Relaxed structures from a DFT study of the reaction Zn(CH3)2(g) → ZnCH3* + CH3* (dissociative adsorption) at the two atoms of one dimer (bare As and bare As) on clean GaAs(001)-c(4×4)β

They can include metastable forms and reference structures, such as a clean host or a free molecule. Learned potentials proposed many of the starting structures, and made any amorphous part.

A slab (As38C2Ga24H18Zn), relaxed in r2SCAN+rVV10 with the first 28 atoms held:
83
Lattice="11.2954 0 0 0 11.2954 0 0 0 27.5" pbc="T T F"
H 0.589 0.589 6
H 6.237 0.589 6
H 2.235 2.235 6
H 7.882 2.235 6
H 5.058 5.058 6
H 10.706 5.058 6
H 0.589 6.237 6
H 6.237 6.237 6
H 2.235 7.882 6
H 7.882 7.882 6
H 5.058 10.706 6
H 10.706 10.706 6
As 1.412 1.412 6.994
As 7.06 1.412 6.994
As 4.236 4.236 6.994
As 9.883 4.236 6.994
As 1.412 7.06 6.994
As 7.06 7.06 6.994
As 4.236 9.883 6.994
As 9.883 9.883 6.994
Ga 2.824 0 8.406
Ga 8.472 0 8.406
Ga 0 2.824 8.406
Ga 5.648 2.824 8.406
Ga 2.824 5.648 8.406
Ga 8.472 5.648 8.406
Ga 0 8.472 8.406
Ga 5.648 8.472 8.406
As 9.878 1.428 9.819
As 4.22 1.473 9.819
As 1.473 4.219 9.819
As 7.09 4.202 9.815
As 4.203 7.088 9.813
As 9.892 7.111 9.816
As 1.428 9.879 9.819
As 7.11 9.893 9.818
Ga 0.043 0.044 11.247
Ga 5.685 0.06 11.183
Ga 5.612 5.613 11.18
Ga 0.06 5.686 11.178
Ga 2.874 8.544 11.25
Ga 2.895 2.893 11.311
Ga 8.546 2.873 11.254
Ga 8.622 8.621 11.251
As 7.104 7.104 12.403
As 10.015 4.242 12.593
As 4.238 10.012 12.593
As 1.458 1.457 12.656
As 7.103 1.455 12.657
As 1.455 7.103 12.652
As 4.27 4.271 12.801
As 9.984 9.983 12.804
Ga 8.511 5.703 13.753
Ga 5.712 8.519 13.753
Ga 2.856 0.061 14.119
Ga 0.077 2.871 14.118
Ga 8.623 0.261 14.173
Ga 5.598 2.669 14.173
Ga 2.672 5.605 14.171
Ga 0.259 8.615 14.172
As 7.172 4.402 15.294
As 9.807 7.055 15.284
As 4.409 7.178 15.286
As 7.062 9.813 15.291
As 4.175 1.384 15.704
As 10.041 1.557 15.698
As 1.391 4.197 15.718
As 1.551 10.018 15.714
As 6.201 6.203 16.735
As 8.019 8.017 16.745
As 8.927 3.476 16.792
As 10.755 5.32 16.792
As 3.482 8.913 16.801
As 5.308 10.759 16.783
H 8.695 10.941 17.743
H 5.542 3.267 17.759
Zn 7.125 1.457 18.611
C 8.472 0.085 18.719
C 5.78 2.832 18.733
H 9.412 0.479 19.115
H 4.846 2.44 19.146
H 6.132 3.638 19.383
H 8.133 10.577 19.378

A slab (As38C2Ga24H18Zn), relaxed in r2SCAN+rVV10 with the first 28 atoms held:
83
Lattice="11.2954 0 0 0 11.2954 0 0 0 27.5" pbc="T T F"
H 0.589 0.589 6
H 6.237 0.589 6
H 2.235 2.235 6
H 7.882 2.235 6
H 5.058 5.058 6
H 10.706 5.058 6
H 0.589 6.237 6
H 6.237 6.237 6
H 2.235 7.882 6
H 7.882 7.882 6
H 5.058 10.706 6
H 10.706 10.706 6
As 1.412 1.412 6.994
As 7.06 1.412 6.994
As 4.236 4.236 6.994
As 9.883 4.236 6.994
As 1.412 7.06 6.994
As 7.06 7.06 6.994
As 4.236 9.883 6.994
As 9.883 9.883 6.994
Ga 2.824 0 8.406
Ga 8.472 0 8.406
Ga 0 2.824 8.406
Ga 5.648 2.824 8.406
Ga 2.824 5.648 8.406
Ga 8.472 5.648 8.406
Ga 0 8.472 8.406
Ga 5.648 8.472 8.406
As 9.878 1.428 9.819
As 4.219 1.473 9.82
As 1.473 4.219 9.82
As 7.09 4.202 9.813
As 4.202 7.09 9.813
As 9.893 7.11 9.818
As 1.428 9.878 9.819
As 7.11 9.893 9.817
Ga 0.043 0.043 11.246
Ga 5.684 0.06 11.183
Ga 5.612 5.613 11.176
Ga 0.06 5.684 11.183
Ga 8.623 8.623 11.25
Ga 2.893 2.894 11.312
Ga 8.544 2.874 11.251
Ga 2.873 8.544 11.251
As 7.105 7.105 12.397
As 10.014 4.237 12.596
As 4.237 10.013 12.595
As 1.456 1.457 12.655
As 7.102 1.457 12.655
As 1.456 7.102 12.655
As 4.272 4.273 12.799
As 9.985 9.985 12.804
Ga 8.514 5.71 13.748
Ga 5.71 8.515 13.747
Ga 2.859 0.068 14.12
Ga 0.069 2.859 14.124
Ga 8.62 0.263 14.173
Ga 5.601 2.675 14.171
Ga 2.674 5.602 14.173
Ga 0.263 8.62 14.173
As 7.182 4.406 15.29
As 9.814 7.059 15.279
As 4.406 7.184 15.29
As 7.059 9.815 15.278
As 4.183 1.392 15.703
As 10.024 1.556 15.714
As 1.392 4.184 15.708
As 1.556 10.025 15.713
As 6.207 6.208 16.724
As 8.028 8.03 16.736
As 8.932 3.497 16.802
As 10.763 5.32 16.786
As 3.498 8.935 16.801
As 5.32 10.767 16.784
H 6.068 2.731 17.752
H 2.691 6.107 17.769
Zn 4.311 4.346 18.633
C 5.645 2.966 18.732
C 2.934 5.683 18.746
H 5.212 2.044 19.129
H 2.016 5.248 19.15
H 6.469 3.263 19.386
H 3.237 6.506 19.399

A slab (As38C2Ga24H18Zn), relaxed in r2SCAN+rVV10 with the first 28 atoms held:
83
Lattice="11.2954 0 0 0 11.2954 0 0 0 27.5" pbc="T T F"
H 0.589 0.589 6
H 6.237 0.589 6
H 2.235 2.235 6
H 7.882 2.235 6
H 5.058 5.058 6
H 10.706 5.058 6
H 0.589 6.237 6
H 6.237 6.237 6
H 2.235 7.882 6
H 7.882 7.882 6
H 5.058 10.706 6
H 10.706 10.706 6
As 1.412 1.412 6.994
As 7.06 1.412 6.994
As 4.236 4.236 6.994
As 9.883 4.236 6.994
As 1.412 7.06 6.994
As 7.06 7.06 6.994
As 4.236 9.883 6.994
As 9.883 9.883 6.994
Ga 2.824 0 8.406
Ga 8.472 0 8.406
Ga 0 2.824 8.406
Ga 5.648 2.824 8.406
Ga 2.824 5.648 8.406
Ga 8.472 5.648 8.406
Ga 0 8.472 8.406
Ga 5.648 8.472 8.406
As 9.878 1.428 9.819
As 4.219 1.473 9.82
As 1.473 4.22 9.82
As 7.089 4.203 9.813
As 4.202 7.09 9.813
As 9.893 7.11 9.818
As 1.428 9.878 9.819
As 7.109 9.894 9.818
Ga 0.042 0.043 11.247
Ga 5.684 0.061 11.183
Ga 5.612 5.613 11.177
Ga 0.06 5.684 11.184
Ga 8.623 8.623 11.249
Ga 2.894 2.894 11.311
Ga 8.543 2.873 11.251
Ga 2.873 8.544 11.251
As 7.105 7.104 12.398
As 10.012 4.237 12.595
As 4.237 10.013 12.595
As 1.456 1.457 12.655
As 7.102 1.457 12.656
As 1.456 7.102 12.656
As 4.273 4.273 12.8
As 9.984 9.986 12.804
Ga 8.512 5.708 13.749
Ga 5.71 8.514 13.748
Ga 2.858 0.068 14.12
Ga 0.068 2.86 14.121
Ga 8.62 0.265 14.175
Ga 5.603 2.676 14.172
Ga 2.676 5.602 14.172
Ga 0.261 8.62 14.173
As 7.183 4.404 15.295
As 9.813 7.059 15.278
As 4.407 7.182 15.29
As 7.058 9.816 15.28
As 4.182 1.392 15.705
As 10.025 1.557 15.714
As 1.392 4.182 15.704
As 1.555 10.026 15.712
As 6.206 6.207 16.725
As 8.029 8.03 16.737
As 8.936 3.499 16.808
As 10.768 5.324 16.784
As 3.494 8.932 16.8
As 5.318 10.765 16.786
H 6.058 2.622 17.8
H 2.724 6.057 17.756
Zn 4.367 4.326 18.645
C 2.962 5.634 18.735
C 5.727 2.975 18.78
H 2.047 5.179 19.125
H 5.345 2.108 19.325
H 6.605 3.349 19.313
H 3.24 6.46 19.395
